Relaxed structures: P63/mmc NiAs(10-10) on Pm-3n Nb3Pt(110)

2 cells of NiAs(10-10) on 1 of Nb3Pt(110), with [0001] along [001]; the film is strained by +3.2% and +1.5% in the plane and −2.2% along its normal. The learned potential PET-MAD placed the film on the substrate, for up to three pairs of terminations. DFT then relaxed up to 6 Å on each side of the interface, with the rest of the substrate held and the rest of the film rigid, and the same atoms of each slab alone.

The interface (16 As, 24 Nb, 16 Ni and 8 Pt atoms), relaxed in r2SCAN+rVV10:
64
Lattice="5.1591 0 0 0 7.2961 0 0 0 40.32" pbc="T T F"
Nb 2.607 1.014 7.422
Nb 0.029 2.618 7.429
Pt 0.007 0.015 8.282
Pt 2.588 3.623 8.275
Nb 5.158 4.519 9.025
Nb 2.575 6.427 9.022
Nb 1.295 1.821 10.048
Nb 3.875 1.83 10.048
Nb 2.575 4.619 10.857
Nb 5.155 6.319 10.869
Pt 0.003 3.664 11.814
Pt 2.58 7.28 11.81
Nb 0 0.912 12.706
Nb 2.58 2.736 12.706
Nb 1.29 5.472 13.618
Nb 3.869 5.472 13.618
Nb 2.58 0.912 14.53
Nb 0 2.736 14.53
Pt 0 0 15.443
Pt 2.58 3.648 15.443
Nb 2.587 6.36 16.339
Nb 5.155 4.583 16.371
Nb 1.292 1.844 17.263
Nb 3.874 1.838 17.325
Nb 2.586 4.547 18.173
Nb 0.019 6.459 18.247
Pt 2.531 0.017 18.912
Pt 0.063 3.605 19.078
Nb 2.574 2.687 20.019
Nb 0.061 0.932 20.408
Nb 3.86 5.465 20.601
Nb 1.23 5.495 20.923
As 2.706 0.439 21.451
As 2.904 3.729 22.339
Ni 1.534 1.787 22.963
Ni 4.144 1.751 22.992
Ni 4.369 5.322 23.186
Ni 1.652 5.284 23.537
As 0.335 7.251 23.92
As 0.309 3.459 24.087
As 2.894 1.76 25.048
As 3.162 5.474 25.228
Ni 4.289 0.044 26.126
Ni 1.698 3.664 26.062
Ni 1.685 7.224 26.065
Ni 4.272 3.545 26.154
As 0.416 1.794 27.101
As 0.416 5.442 27.101
As 2.995 3.618 28.158
As 2.995 7.266 28.158
Ni 1.715 1.797 29.142
Ni 4.274 1.792 29.141
Ni 1.715 5.445 29.142
Ni 4.274 5.44 29.141
As 0.415 3.618 30.048
As 0.415 7.266 30.048
As 2.993 1.792 31.301
As 2.993 5.44 31.301
Ni 1.649 3.62 32.011
Ni 4.336 3.613 32.011
Ni 1.649 7.269 32.011
Ni 4.336 7.261 32.011
As 0.414 1.793 33.035
As 0.414 5.441 33.035

The strained slab of P63/mmc NiAs(10-10) alone (16 As and 16 Ni atoms), relaxed in r2SCAN+rVV10:
32
Lattice="5.1591 0 0 0 7.2961 0 0 0 24" pbc="T T F"
As 3.023 3.64 6.548
As 3.055 7.288 6.548
Ni 1.793 1.813 7.598
Ni 4.286 1.819 7.598
Ni 1.793 5.466 7.597
Ni 4.286 5.461 7.598
As 0.469 3.64 8.3
As 0.451 7.288 8.3
As 3.04 1.816 9.565
As 3.039 5.464 9.565
Ni 1.737 3.64 10.509
Ni 4.339 3.64 10.518
Ni 1.739 7.288 10.517
Ni 4.341 7.288 10.511
As 0.46 1.816 11.479
As 0.46 5.464 11.479
As 3.039 3.64 12.536
As 3.039 7.288 12.536
Ni 1.758 1.819 13.52
Ni 4.318 1.815 13.519
Ni 1.758 5.467 13.52
Ni 4.318 5.463 13.519
As 0.459 3.64 14.426
As 0.459 7.288 14.426
As 3.037 1.815 15.679
As 3.037 5.463 15.679
Ni 1.692 3.643 16.389
Ni 4.379 3.636 16.389
Ni 1.692 7.291 16.389
Ni 4.379 7.284 16.389
As 0.458 1.815 17.413
As 0.458 5.463 17.413

The interface (16 As, 24 Nb, 16 Ni and 8 Pt atoms), relaxed in r2SCAN+rVV10:
64
Lattice="5.1591 0 0 0 7.2961 0 0 0 40.32" pbc="T T F"
Nb 1.291 1.826 7.42
Nb 3.869 1.814 7.418
Nb 2.585 4.58 8.126
Nb 0.003 6.351 8.131
Pt 5.155 3.736 8.921
Pt 2.574 7.199 8.919
Nb 5.154 0.879 9.894
Nb 2.575 2.762 9.894
Nb 1.295 5.465 10.82
Nb 3.875 5.473 10.822
Nb 2.573 0.902 11.677
Nb 5.155 2.745 11.679
Pt 0 0 12.613
Pt 2.58 3.648 12.613
Nb 0 4.56 13.525
Nb 2.58 6.384 13.525
Nb 1.29 1.824 14.437
Nb 3.869 1.824 14.437
Nb 2.58 4.56 15.349
Nb 0 6.384 15.349
Pt 5.156 3.651 16.243
Pt 2.575 0.014 16.288
Nb 5.144 0.939 17.131
Nb 2.57 2.703 17.196
Nb 3.856 5.446 18.113
Nb 1.284 5.476 18.055
Nb 5.143 2.722 18.957
Nb 2.578 0.943 19.122
Pt 0.064 7.245 19.657
Pt 2.432 3.777 19.84
Nb 5.097 4.572 20.783
As 3.855 2.212 21.237
Nb 2.586 6.369 21.169
As 5.154 6.734 22.081
Ni 3.563 4.172 22.934
Ni 3.608 0.886 23.137
Ni 1.027 4.709 23.149
Ni 1.169 0.597 23.569
As 2.087 2.663 23.978
As 2.638 6.174 24.021
As 4.857 4.389 25
As 4.778 0.806 25.191
Ni 1.065 6.258 25.935
Ni 3.549 2.655 26.011
Ni 1.002 2.593 26.132
Ni 3.649 6.193 26.158
As 2.307 0.776 27.07
As 2.307 4.424 27.07
As 4.886 2.6 28.127
As 4.886 6.248 28.127
Ni 1.006 0.775 29.111
Ni 3.606 0.779 29.111
Ni 1.006 4.423 29.111
Ni 3.606 4.427 29.111
As 2.306 2.6 30.017
As 2.306 6.248 30.017
As 4.884 0.775 31.27
As 4.884 4.423 31.27
Ni 1.068 2.596 31.98
Ni 3.54 2.603 31.981
Ni 1.068 6.244 31.98
Ni 3.54 6.251 31.981
As 2.305 0.775 33.004
As 2.305 4.423 33.004

The interface (16 As, 24 Nb, 16 Ni and 8 Pt atoms), relaxed in r2SCAN+rVV10:
64
Lattice="5.1591 0 0 0 7.2961 0 0 0 40.32" pbc="T T F"
Nb 5.157 4.402 7.445
Nb 2.578 6.551 7.441
Nb 1.291 1.82 8.308
Nb 3.869 1.823 8.304
Nb 2.58 4.573 8.953
Nb 0 6.372 8.953
Pt 0 3.697 10.109
Pt 2.581 7.244 10.114
Nb 5.157 0.901 10.877
Nb 2.575 2.747 10.876
Nb 1.293 5.467 11.829
Nb 3.873 5.47 11.83
Nb 2.58 0.912 12.737
Nb 0 2.736 12.737
Pt 0 0 13.649
Pt 2.58 3.648 13.649
Nb 0 4.56 14.561
Nb 2.58 6.384 14.561
Nb 1.29 1.824 15.473
Nb 3.869 1.824 15.473
Nb 2.572 4.55 16.426
Nb 5.157 6.377 16.409
Pt 5.149 3.648 17.291
Pt 2.578 7.292 17.291
Nb 0.005 0.987 18.173
Nb 2.592 2.673 18.229
Nb 1.306 5.433 19.114
Nb 3.876 5.461 19.126
Nb 2.625 0.792 20.04
Nb 0.01 2.874 20.095
Pt 0.222 0.019 20.673
Pt 2.446 3.609 20.822
As 4.508 5.13 21.736
As 4.086 1.659 22.143
Ni 0.505 3.414 22.871
Ni 2.946 7.096 22.966
Ni 0.387 6.943 23.231
Ni 3.012 3.33 23.391
As 1.584 1.548 23.989
As 1.799 5.231 23.954
As 4.517 3.381 25.09
As 4.136 6.996 25.063
Ni 2.987 1.606 25.994
Ni 0.457 5.283 26.017
Ni 0.416 1.486 26.107
Ni 3.027 5.114 26.064
As 1.721 3.369 27.045
As 1.721 7.017 27.045
As 4.3 1.545 28.103
As 4.3 5.193 28.103
Ni 0.42 3.368 29.086
Ni 3.02 3.373 29.086
Ni 0.42 7.016 29.086
Ni 3.02 7.02 29.086
As 1.72 1.545 29.993
As 1.72 5.193 29.993
As 4.298 3.368 31.245
As 4.298 7.016 31.245
Ni 0.482 1.541 31.956
Ni 2.954 1.548 31.956
Ni 0.482 5.189 31.956
Ni 2.954 5.196 31.956
As 1.719 3.369 32.979
As 1.719 7.016 32.979
